Relaxed structures from a DFT study of MoOBr adsorbed on Si-terminated tetragonal MoSi2(112) precovered with 12.1 O per nm²

They can include metastable forms and reference structures, such as a clean host or a free molecule. Learned potentials proposed many of the starting structures, and made any amorphous part.

A slab (BrMo25O16Si60), relaxed in rev-vdW-DF2 with the first 48 atoms held:
102
Lattice="12.8556 0 0 -3.222 9.6417 0 0 0 25" pbc="T T F"
Si 3.178 3.18 6
Si 9.606 3.18 6
Si -0.039 6.394 6
Si 6.389 6.394 6
Si 3.172 9.608 6
Si 9.6 9.608 6
Si 5.609 2.397 6.673
Si 12.036 2.397 6.673
Si 2.392 5.611 6.673
Si 8.82 5.611 6.673
Si -0.825 8.825 6.673
Si 5.603 8.825 6.673
Mo 1.581 1.583 7.321
Mo 8.009 1.583 7.321
Mo 4.793 4.797 7.321
Mo 11.22 4.797 7.321
Mo 1.576 8.011 7.321
Mo 8.004 8.011 7.321
Si 3.982 0.769 7.968
Si 10.41 0.769 7.968
Si 0.765 3.983 7.968
Si 7.193 3.983 7.968
Si 3.977 7.197 7.968
Si 10.404 7.197 7.968
Si 3.196 3.199 8.641
Si 9.624 3.199 8.641
Si -0.02 6.413 8.641
Si 6.407 6.413 8.641
Si 3.191 9.627 8.641
Si 9.619 9.627 8.641
Mo 5.597 2.385 9.289
Mo 12.024 2.385 9.289
Mo 2.38 5.599 9.289
Mo 8.808 5.599 9.289
Mo -0.836 8.813 9.289
Mo 5.591 8.813 9.289
Si 1.57 1.571 9.937
Si 7.997 1.571 9.937
Si 4.781 4.785 9.937
Si 11.209 4.785 9.937
Si 1.564 7.999 9.937
Si 7.992 7.999 9.937
Si 4 0.787 10.609
Si 10.428 0.787 10.609
Si 0.784 4.001 10.609
Si 7.212 4.001 10.609
Si 3.995 7.215 10.609
Si 10.423 7.215 10.609
Mo 3.178 3.188 11.198
Mo 9.599 3.192 11.217
Mo -0.003 6.41 11.189
Mo 6.421 6.428 11.2
Mo 3.179 9.624 11.239
Mo 9.597 9.634 11.349
Si 5.597 8.835 11.914
Si 5.55 2.439 12.009
Si 11.95 2.451 11.972
Si 8.833 5.524 11.996
Si 2.434 5.571 11.961
Si -0.745 8.771 11.974
Si -1.547 4.876 12.476
Si 8.094 7.81 12.517
Si 1.659 1.7 12.587
Si 8.016 1.666 12.644
Si 4.875 4.908 12.551
Si 1.587 7.968 12.69
Mo 0.795 4.018 13.127
Mo -2.337 7.162 13.118
Mo 4.029 7.283 13.088
Mo 3.999 0.771 13.179
Mo 10.339 0.853 13.19
Mo 7.16 4.008 13.216
Si 6.359 0.116 13.811
Si 9.394 9.477 13.826
O 7.864 8.602 14.079
O 2.128 7.256 14.379
Si 5.38 8.904 14.477
O 8.991 4.272 14.644
Si 1.875 5.655 14.627
Si -0.581 8.934 14.645
O 12.062 1.099 14.747
Si 9.839 2.82 14.74
O -2.3 8.813 14.793
O 3.933 2.674 14.921
O 5.495 7.237 14.87
Si -0.152 2.643 14.977
O 0.248 5.364 14.99
Si 6.434 5.786 15.016
Si 9.318 5.908 15.033
Si 2.38 3.324 15.072
Si 5.533 3.345 15.136
Si -1.054 6.417 15.154
Mo 7.888 1.438 15.37
O 11.251 3.261 15.534
O 7.856 6.289 15.727
O 2.705 4.843 15.784
O -0.259 7.758 15.777
O 1.208 2.509 15.985
O 5.527 4.781 16.002
O 6.266 2.166 16.057
O 10.565 5.927 16.156
Br 9.268 0.828 17.299

A slab (BrMo25O16Si60), relaxed in rev-vdW-DF2 with the first 48 atoms held:
102
Lattice="12.8556 0 0 -3.222 9.6417 0 0 0 25" pbc="T T F"
Si 3.178 3.18 6
Si 9.606 3.18 6
Si -0.039 6.394 6
Si 6.389 6.394 6
Si 3.172 9.608 6
Si 9.6 9.608 6
Si 5.609 2.397 6.673
Si 12.036 2.397 6.673
Si 2.392 5.611 6.673
Si 8.82 5.611 6.673
Si -0.825 8.825 6.673
Si 5.603 8.825 6.673
Mo 1.581 1.583 7.321
Mo 8.009 1.583 7.321
Mo 4.793 4.797 7.321
Mo 11.22 4.797 7.321
Mo 1.576 8.011 7.321
Mo 8.004 8.011 7.321
Si 3.982 0.769 7.968
Si 10.41 0.769 7.968
Si 0.765 3.983 7.968
Si 7.193 3.983 7.968
Si 3.977 7.197 7.968
Si 10.404 7.197 7.968
Si 3.196 3.199 8.641
Si 9.624 3.199 8.641
Si -0.02 6.413 8.641
Si 6.407 6.413 8.641
Si 3.191 9.627 8.641
Si 9.619 9.627 8.641
Mo 5.597 2.385 9.289
Mo 12.024 2.385 9.289
Mo 2.38 5.599 9.289
Mo 8.808 5.599 9.289
Mo -0.836 8.813 9.289
Mo 5.591 8.813 9.289
Si 1.57 1.571 9.937
Si 7.997 1.571 9.937
Si 4.781 4.785 9.937
Si 11.209 4.785 9.937
Si 1.564 7.999 9.937
Si 7.992 7.999 9.937
Si 4 0.787 10.609
Si 10.428 0.787 10.609
Si 0.784 4.001 10.609
Si 7.212 4.001 10.609
Si 3.995 7.215 10.609
Si 10.423 7.215 10.609
Mo 3.173 3.196 11.206
Mo 9.6 3.184 11.216
Mo -0.014 6.406 11.186
Mo 3.187 9.626 11.212
Mo 6.402 6.395 11.251
Mo 9.595 9.629 11.347
Si 5.586 8.809 11.903
Si 5.568 2.428 11.953
Si 11.974 2.447 11.965
Si 8.852 5.504 12.015
Si 2.363 5.595 12.021
Si -0.759 8.775 11.969
Si 8.024 1.613 12.546
Si -1.524 4.859 12.501
Si 8.109 7.785 12.506
Si 1.622 8.065 12.467
Si 1.658 1.7 12.577
Si 4.809 4.846 12.61
Mo -2.313 7.154 13.124
Mo 4.005 0.778 13.167
Mo 10.334 0.844 13.2
Mo 0.801 4.013 13.196
Mo 3.954 7.298 13.17
Mo 7.247 3.988 13.256
Si 6.31 0.063 13.842
Si 9.396 9.458 13.814
O 7.879 8.584 14.055
Si 5.391 8.982 14.409
Si -0.579 8.911 14.58
O 12.005 1.063 14.727
Si 9.901 2.844 14.654
O 9.013 4.279 14.675
O -2.296 8.818 14.794
Si 5.093 3.755 14.852
Si 2.01 5.554 14.886
O 2.74 6.961 14.88
O 5.58 7.369 14.859
Si -0.194 2.585 14.997
O 3.855 2.598 14.958
O 0.331 5.406 15.032
Si 6.495 5.939 14.999
O 6.493 2.88 15.064
Si 9.369 5.923 15.053
Mo 7.904 1.532 15.194
Si 2.247 3.154 15.153
Si -0.984 6.437 15.154
O 11.238 3.227 15.583
O 7.91 6.31 15.779
O -0.201 7.796 15.754
O 5.393 5.012 15.89
O 1.121 2.27 16.019
O 2.603 4.532 16.043
O 10.632 5.94 16.159
Br 8.74 0.947 17.389

A slab (BrMo25O16Si60), relaxed in rev-vdW-DF2 with the first 48 atoms held:
102
Lattice="12.8556 0 0 -3.222 9.6417 0 0 0 25" pbc="T T F"
Si 3.178 3.18 6
Si 9.606 3.18 6
Si -0.039 6.394 6
Si 6.389 6.394 6
Si 3.172 9.608 6
Si 9.6 9.608 6
Si 5.609 2.397 6.673
Si 12.036 2.397 6.673
Si 2.392 5.611 6.673
Si 8.82 5.611 6.673
Si -0.825 8.825 6.673
Si 5.603 8.825 6.673
Mo 1.581 1.583 7.321
Mo 8.009 1.583 7.321
Mo 4.793 4.797 7.321
Mo 11.22 4.797 7.321
Mo 1.576 8.011 7.321
Mo 8.004 8.011 7.321
Si 3.982 0.769 7.968
Si 10.41 0.769 7.968
Si 0.765 3.983 7.968
Si 7.193 3.983 7.968
Si 3.977 7.197 7.968
Si 10.404 7.197 7.968
Si 3.196 3.199 8.641
Si 9.624 3.199 8.641
Si -0.02 6.413 8.641
Si 6.407 6.413 8.641
Si 3.191 9.627 8.641
Si 9.619 9.627 8.641
Mo 5.597 2.385 9.289
Mo 12.024 2.385 9.289
Mo 2.38 5.599 9.289
Mo 8.808 5.599 9.289
Mo -0.836 8.813 9.289
Mo 5.591 8.813 9.289
Si 1.57 1.571 9.937
Si 7.997 1.571 9.937
Si 4.781 4.785 9.937
Si 11.209 4.785 9.937
Si 1.564 7.999 9.937
Si 7.992 7.999 9.937
Si 4 0.787 10.609
Si 10.428 0.787 10.609
Si 0.784 4.001 10.609
Si 7.212 4.001 10.609
Si 3.995 7.215 10.609
Si 10.423 7.215 10.609
Mo 3.185 3.183 11.195
Mo 9.595 3.198 11.219
Mo -0.001 6.411 11.203
Mo 6.418 6.434 11.204
Mo 3.166 9.623 11.235
Mo 9.626 9.615 11.342
Si 5.554 8.849 11.925
Si 5.568 2.438 11.989
Si 11.95 2.454 12.001
Si 2.442 5.556 11.97
Si 8.803 5.575 11.988
Si -0.733 8.755 11.957
Si -1.559 4.886 12.466
Si 7.876 8.077 12.481
Si 1.694 1.69 12.586
Si 4.884 4.89 12.555
Si 8.004 1.658 12.651
Si 1.609 7.948 12.7
Mo 10.327 0.878 13.135
Mo 0.794 3.994 13.134
Mo 4.051 7.263 13.088
Mo 4.036 0.76 13.193
Mo 7.178 3.998 13.213
Mo 10.432 7.162 13.186
Si 6.424 0.062 13.817
Si 9.532 9.476 13.805
O 8.583 8.022 14.079
O 2.151 7.226 14.402
Si 5.539 8.886 14.446
Si 1.882 5.627 14.634
O 9.049 4.207 14.673
O 12.059 0.974 14.767
Si 9.884 2.756 14.777
O 5.581 7.21 14.84
O -2.081 8.891 14.752
Si -0.396 9.018 14.772
O 3.955 2.66 14.892
Si -0.141 2.547 14.972
O 0.245 5.343 14.965
Si 6.483 5.742 15.032
Si 2.39 3.284 15.054
Si 5.554 3.324 15.129
Si 9.369 5.807 15.12
Si -1.041 6.409 15.155
Mo 7.893 1.405 15.345
O 11.289 3.16 15.594
O 2.692 4.793 15.792
O 7.904 6.171 15.804
O -0.184 7.718 15.773
O 6.272 2.136 16.045
O 1.241 2.42 15.955
O 5.529 4.759 15.997
O 10.633 5.881 16.214
Br 9.204 0.741 17.315

A slab (Mo24O15Si60), relaxed in rev-vdW-DF2 with the first 48 atoms held:
99
Lattice="12.8556 0 0 -3.222 9.6417 0 0 0 25" pbc="T T F"
Si 3.178 3.18 6
Si 9.606 3.18 6
Si -0.039 6.394 6
Si 6.389 6.394 6
Si 3.172 9.608 6
Si 9.6 9.608 6
Si 5.609 2.397 6.673
Si 12.036 2.397 6.673
Si 2.392 5.611 6.673
Si 8.82 5.611 6.673
Si -0.825 8.825 6.673
Si 5.603 8.825 6.673
Mo 1.581 1.583 7.321
Mo 8.009 1.583 7.321
Mo 4.793 4.797 7.321
Mo 11.22 4.797 7.321
Mo 1.576 8.011 7.321
Mo 8.004 8.011 7.321
Si 3.982 0.769 7.968
Si 10.41 0.769 7.968
Si 0.765 3.983 7.968
Si 7.193 3.983 7.968
Si 3.977 7.197 7.968
Si 10.404 7.197 7.968
Si 3.196 3.199 8.641
Si 9.624 3.199 8.641
Si -0.02 6.413 8.641
Si 6.407 6.413 8.641
Si 3.191 9.627 8.641
Si 9.619 9.627 8.641
Mo 5.597 2.385 9.289
Mo 12.024 2.385 9.289
Mo 2.38 5.599 9.289
Mo 8.808 5.599 9.289
Mo -0.836 8.813 9.289
Mo 5.591 8.813 9.289
Si 1.57 1.571 9.937
Si 7.997 1.571 9.937
Si 4.781 4.785 9.937
Si 11.209 4.785 9.937
Si 1.564 7.999 9.937
Si 7.992 7.999 9.937
Si 4 0.787 10.609
Si 10.428 0.787 10.609
Si 0.784 4.001 10.609
Si 7.212 4.001 10.609
Si 3.995 7.215 10.609
Si 10.423 7.215 10.609
Mo 3.175 3.194 11.194
Mo -0.013 6.398 11.189
Mo 6.398 6.419 11.202
Mo 9.621 3.192 11.315
Mo 3.194 9.641 11.258
Mo 9.596 9.623 11.352
Si 12.033 2.399 11.949
Si 5.585 8.791 11.908
Si 5.545 2.42 11.97
Si 8.829 5.525 12.018
Si 2.374 5.59 12.012
Si -0.764 8.755 11.985
Si -1.524 4.836 12.522
Si 4.809 4.92 12.489
Si 8.12 7.779 12.47
Si 1.633 8.045 12.471
Si 1.675 1.675 12.57
Si 7.989 1.656 12.625
Mo -2.32 7.113 13.123
Mo 3.995 0.77 13.189
Mo 10.312 0.762 13.245
Mo 0.845 3.986 13.164
Mo 7.12 4.037 13.177
Mo 3.944 7.267 13.198
Si 6.274 0.087 13.849
Si 9.413 9.421 13.826
O 7.905 8.529 14.027
Si 10.003 3.029 14.125
Si 5.4 8.969 14.434
Si -0.587 8.857 14.592
O 12.007 1.015 14.748
O 8.862 4.11 14.727
Si 5.345 3.535 14.822
O -2.303 8.764 14.815
Si -0.174 2.542 14.912
O 3.919 2.573 14.908
Si 2.009 5.504 14.896
O 2.773 6.9 14.879
O 5.555 7.298 14.863
O 0.331 5.356 15.021
Si 6.463 5.849 14.995
Si 9.308 5.783 15.035
Si 2.299 3.127 15.141
Si -1.008 6.363 15.142
O 11.228 3.285 15.27
O -0.218 7.72 15.75
O 7.879 6.235 15.774
O 5.45 4.804 15.902
O 1.12 2.259 15.971
O 2.599 4.492 16.059
O 10.593 5.849 16.122
